Relaxed structures from a DFT study of O2 adsorbed on Si0.5Ge0.5(100)-(2×1), with one Cl on each dimer atom

They can include metastable forms and reference structures, such as a clean host or a free molecule. Learned potentials proposed many of the starting structures, and made any amorphous part.

A slab (Cl8Ge28H16O2Si28), relaxed in r2SCAN+rVV10 with the first 32 atoms held:
82
Lattice="11.0667 0 0 0 11.0667 0 0 0 28" pbc="T T F"
H 3.596 0.844 5.008
H 9.13 0.837 5.006
H 4.705 1.918 5.013
H 10.255 1.961 5.027
H 0.814 3.579 5.035
H 6.37 3.603 5.013
H 1.926 4.693 5.019
H 7.489 4.716 5.039
H 9.122 6.337 5.039
H 3.593 6.367 5
H 4.722 7.495 5.027
H 10.248 7.492 5.04
H 0.82 9.111 5.042
H 6.348 9.117 5.04
H 1.931 10.231 5.012
H 7.464 10.232 5.009
Ge 2.767 0 5.954
Ge 8.3 0 5.954
Si 0 2.767 5.954
Ge 5.533 2.767 5.954
Ge 2.767 5.533 5.954
Si 8.3 5.533 5.954
Si 0 8.3 5.954
Si 5.533 8.3 5.954
Si 1.383 1.383 7.337
Ge 6.917 1.383 7.337
Si 4.15 4.15 7.337
Ge 9.683 4.15 7.337
Si 1.383 6.917 7.337
Si 6.917 6.917 7.337
Ge 4.15 9.683 7.337
Ge 9.683 9.683 7.337
Si 5.521 0.024 8.705
Si 2.739 2.786 8.677
Si 0.044 5.517 8.68
Ge 5.528 5.538 8.711
Ge 2.734 8.296 8.744
Si 8.251 8.304 8.679
Ge 0.036 0.017 8.778
Ge 8.341 2.726 8.769
Si 6.938 4.148 10.027
Ge 9.675 6.907 9.974
Ge 4.071 1.348 10.061
Si 1.355 4.119 10.083
Si 1.471 9.742 10.14
Ge 6.879 9.702 10.111
Si 9.727 1.39 10.207
Ge 4.152 6.93 10.198
Si 8.31 5.487 11.318
Ge 5.529 2.816 11.37
Ge 11.053 8.337 11.36
Si 0.083 2.721 11.546
Ge 2.683 5.486 11.55
Si 5.54 8.346 11.568
Si 2.947 10.91 11.568
Ge 8.345 11.043 11.593
Si 7.067 6.921 12.654
Si 1.481 1.241 12.793
Ge 9.715 4.237 12.809
Ge 6.713 1.317 12.881
Ge 4.145 4.095 12.918
Ge 1.26 6.946 12.902
Si 9.783 9.641 12.915
Si 4.397 9.292 13.443
Si 5.549 5.741 13.924
Ge 3.254 2.14 14.138
Ge 8.134 2.884 14.102
Ge 8.814 7.781 14.07
Si 0.519 10.591 14.083
Si 10.53 6.031 14.152
Ge 2.179 8.798 14.174
Si 4.991 0.368 14.257
O 4.551 6.896 14.578
O 5.199 8.254 14.63
Cl 6.705 4.61 15.392
Cl 8.913 2.204 15.963
Cl 2.719 2.761 16.144
Cl 10.9 5.446 16.074
Cl 8.18 8.233 16.084
Cl 0.161 11.016 16.055
Cl 5.641 0.332 16.21
Cl 2.245 8.265 16.28

A slab (Cl8Ge28H16O2Si28), relaxed in r2SCAN+rVV10 with the first 32 atoms held:
82
Lattice="11.0667 0 0 0 11.0667 0 0 0 28" pbc="T T F"
H 3.596 0.844 5.008
H 9.13 0.837 5.006
H 4.705 1.918 5.013
H 10.255 1.961 5.027
H 0.814 3.579 5.035
H 6.37 3.603 5.013
H 1.926 4.693 5.019
H 7.489 4.716 5.039
H 9.122 6.337 5.039
H 3.593 6.367 5
H 4.722 7.495 5.027
H 10.248 7.492 5.04
H 0.82 9.111 5.042
H 6.348 9.117 5.04
H 1.931 10.231 5.012
H 7.464 10.232 5.009
Ge 2.767 0 5.954
Ge 8.3 0 5.954
Si 0 2.767 5.954
Ge 5.533 2.767 5.954
Ge 2.767 5.533 5.954
Si 8.3 5.533 5.954
Si 0 8.3 5.954
Si 5.533 8.3 5.954
Si 1.383 1.383 7.337
Ge 6.917 1.383 7.337
Si 4.15 4.15 7.337
Ge 9.683 4.15 7.337
Si 1.383 6.917 7.337
Si 6.917 6.917 7.337
Ge 4.15 9.683 7.337
Ge 9.683 9.683 7.337
Si 2.709 2.813 8.656
Si 0.024 5.544 8.719
Ge 5.543 5.529 8.694
Ge 2.73 8.296 8.748
Si 8.273 8.282 8.69
Si 5.552 11.038 8.705
Ge 0.051 0.014 8.755
Ge 8.338 2.729 8.779
Ge 4.089 1.373 9.948
Si 6.949 4.18 10.038
Si 1.352 4.131 10.113
Ge 9.704 6.971 10.07
Ge 6.913 9.65 10.147
Si 1.364 9.654 10.144
Si 9.75 1.364 10.178
Ge 4.157 6.907 10.166
Ge 5.475 2.812 11.281
Si 8.291 5.54 11.371
Si 2.802 11.05 11.383
Si 0.017 2.765 11.55
Ge 2.668 5.549 11.568
Si 5.531 8.255 11.59
Ge 10.864 8.549 11.584
Ge 8.39 11.037 11.564
Ge 6.912 1.54 12.701
Si 1.341 1.191 12.795
Si 6.953 6.812 12.84
Si 4.113 9.701 12.828
Ge 4.237 4.166 12.856
Ge 9.671 4.242 12.878
Ge 1.236 7.032 12.885
Si 9.272 9.932 13.525
Si 5.689 11.051 13.925
Ge 2.868 2.56 14.063
Ge 7.765 3.332 14.108
Si 6.032 5.075 14.13
Ge 2.218 8.881 14.12
Si 10.548 6.067 14.155
Ge 8.739 7.695 14.178
Si 0.391 10.594 14.205
O 6.853 10.061 14.586
O 8.203 10.725 14.678
Cl 4.491 1.069 15.4
Cl 2.092 3.378 15.868
Cl 5.41 5.491 16.033
Cl 8.198 2.734 16.135
Cl 10.909 5.679 16.132
Cl 2.861 8.452 16.146
Cl 0.378 0.208 16.152
Cl 8.152 7.755 16.27

A slab (Cl8Ge28H16O2Si28), relaxed in r2SCAN+rVV10 with the first 32 atoms held:
82
Lattice="11.0667 0 0 0 11.0667 0 0 0 28" pbc="T T F"
H 3.596 0.844 5.008
H 9.13 0.837 5.006
H 4.705 1.918 5.013
H 10.255 1.961 5.027
H 0.814 3.579 5.035
H 6.37 3.603 5.013
H 1.926 4.693 5.019
H 7.489 4.716 5.039
H 9.122 6.337 5.039
H 3.593 6.367 5
H 4.722 7.495 5.027
H 10.248 7.492 5.04
H 0.82 9.111 5.042
H 6.348 9.117 5.04
H 1.931 10.231 5.012
H 7.464 10.232 5.009
Ge 2.767 0 5.954
Ge 8.3 0 5.954
Si 0 2.767 5.954
Ge 5.533 2.767 5.954
Ge 2.767 5.533 5.954
Si 8.3 5.533 5.954
Si 0 8.3 5.954
Si 5.533 8.3 5.954
Si 1.383 1.383 7.337
Ge 6.917 1.383 7.337
Si 4.15 4.15 7.337
Ge 9.683 4.15 7.337
Si 1.383 6.917 7.337
Si 6.917 6.917 7.337
Ge 4.15 9.683 7.337
Ge 9.683 9.683 7.337
Si 2.728 2.806 8.664
Si 0.038 5.533 8.696
Ge 5.532 5.536 8.717
Ge 2.738 8.289 8.735
Si 8.262 8.299 8.686
Si 5.546 11.046 8.715
Ge 0.004 0.039 8.754
Ge 8.347 2.722 8.775
Ge 4.106 1.379 9.992
Si 6.948 4.148 10.027
Ge 9.665 6.916 10.017
Si 1.379 4.156 10.093
Si 1.385 9.704 10.074
Si 9.731 1.381 10.226
Ge 4.147 6.936 10.199
Ge 6.911 9.657 10.162
Ge 5.552 2.774 11.344
Si 8.273 5.514 11.355
Ge 11.047 8.357 11.425
Si 2.753 11.05 11.388
Si 0.063 2.796 11.515
Ge 2.716 5.519 11.597
Si 5.517 8.306 11.625
Ge 8.355 11.033 11.636
Si 1.571 1.477 12.784
Ge 9.672 4.21 12.827
Si 6.859 6.733 12.795
Ge 6.841 1.398 12.893
Ge 4.27 4.149 12.888
Si 4.096 9.776 12.858
Ge 1.279 6.981 12.957
Si 9.564 9.429 12.96
O 0.75 0.749 14.002
Si 5.031 0.466 14.12
Ge 3.39 2.28 14.062
Ge 7.802 3.276 14.091
Si 6.063 5.013 14.127
Si 10.513 6.005 14.148
Ge 8.632 7.568 14.055
Ge 2.365 8.79 14.199
O 10.277 9.9 14.367
Si 0.666 10.427 14.826
Cl 3.217 7.979 16.018
Cl 8.088 8.206 16.048
Cl 2.68 2.747 16.051
Cl 8.366 2.74 16.108
Cl 5.652 5.436 16.08
Cl 10.968 5.54 16.085
Cl 5.474 11.036 16.053
Cl 0.702 10.71 16.817

A slab (Cl8Ge28H16Si28), relaxed in r2SCAN+rVV10 with the first 32 atoms held:
80
Lattice="11.0667 0 0 0 11.0667 0 0 0 28" pbc="T T F"
H 3.596 0.844 5.008
H 9.13 0.837 5.006
H 4.705 1.918 5.013
H 10.255 1.961 5.027
H 0.814 3.579 5.035
H 6.37 3.603 5.013
H 1.926 4.693 5.019
H 7.489 4.716 5.039
H 9.122 6.337 5.039
H 3.593 6.367 5
H 4.722 7.495 5.027
H 10.248 7.492 5.04
H 0.82 9.111 5.042
H 6.348 9.117 5.04
H 1.931 10.231 5.012
H 7.464 10.232 5.009
Ge 2.767 0 5.954
Ge 8.3 0 5.954
Si 0 2.767 5.954
Ge 5.533 2.767 5.954
Ge 2.767 5.533 5.954
Si 8.3 5.533 5.954
Si 0 8.3 5.954
Si 5.533 8.3 5.954
Si 1.383 1.383 7.337
Ge 6.917 1.383 7.337
Si 4.15 4.15 7.337
Ge 9.683 4.15 7.337
Si 1.383 6.917 7.337
Si 6.917 6.917 7.337
Ge 4.15 9.683 7.337
Ge 9.683 9.683 7.337
Si 2.721 2.809 8.664
Si 0.044 5.517 8.699
Ge 5.54 5.522 8.724
Ge 2.744 8.289 8.73
Si 8.264 8.297 8.684
Si 5.553 11.041 8.707
Ge 0.01 0.04 8.764
Ge 8.322 2.751 8.773
Ge 4.113 1.384 9.965
Ge 9.663 6.895 10.003
Si 1.362 4.13 10.121
Si 6.93 4.146 10.086
Si 1.414 9.704 10.084
Si 9.704 1.409 10.194
Ge 4.153 6.928 10.186
Ge 6.914 9.658 10.156
Ge 5.544 2.709 11.386
Si 8.281 5.529 11.392
Ge 0.001 8.314 11.389
Si 2.824 11.055 11.384
Ge 8.335 0.024 11.597
Si 0.003 2.785 11.55
Ge 2.706 5.522 11.583
Si 5.512 8.305 11.606
Si 1.377 1.249 12.754
Si 6.944 6.85 12.826
Ge 4.273 4.155 12.87
Ge 9.643 4.23 12.913
Si 9.768 9.654 12.873
Si 4.192 9.824 12.867
Ge 6.764 1.309 12.971
Ge 1.292 6.966 12.982
Ge 8.762 7.832 14.044
Ge 2.852 2.598 14.062
Ge 7.741 3.252 14.12
Si 6.074 5.083 14.134
Ge 2.315 8.901 14.074
Si 0.494 10.579 14.08
Si 10.482 6.095 14.191
Si 5.676 10.796 14.467
Cl 4.143 1.209 15.414
Cl 1.766 3.587 15.626
Cl 0.061 0.106 15.994
Cl 5.53 5.58 16.044
Cl 8.195 8.383 16.06
Cl 2.845 8.493 16.139
Cl 8.235 2.796 16.183
Cl 10.68 5.855 16.216
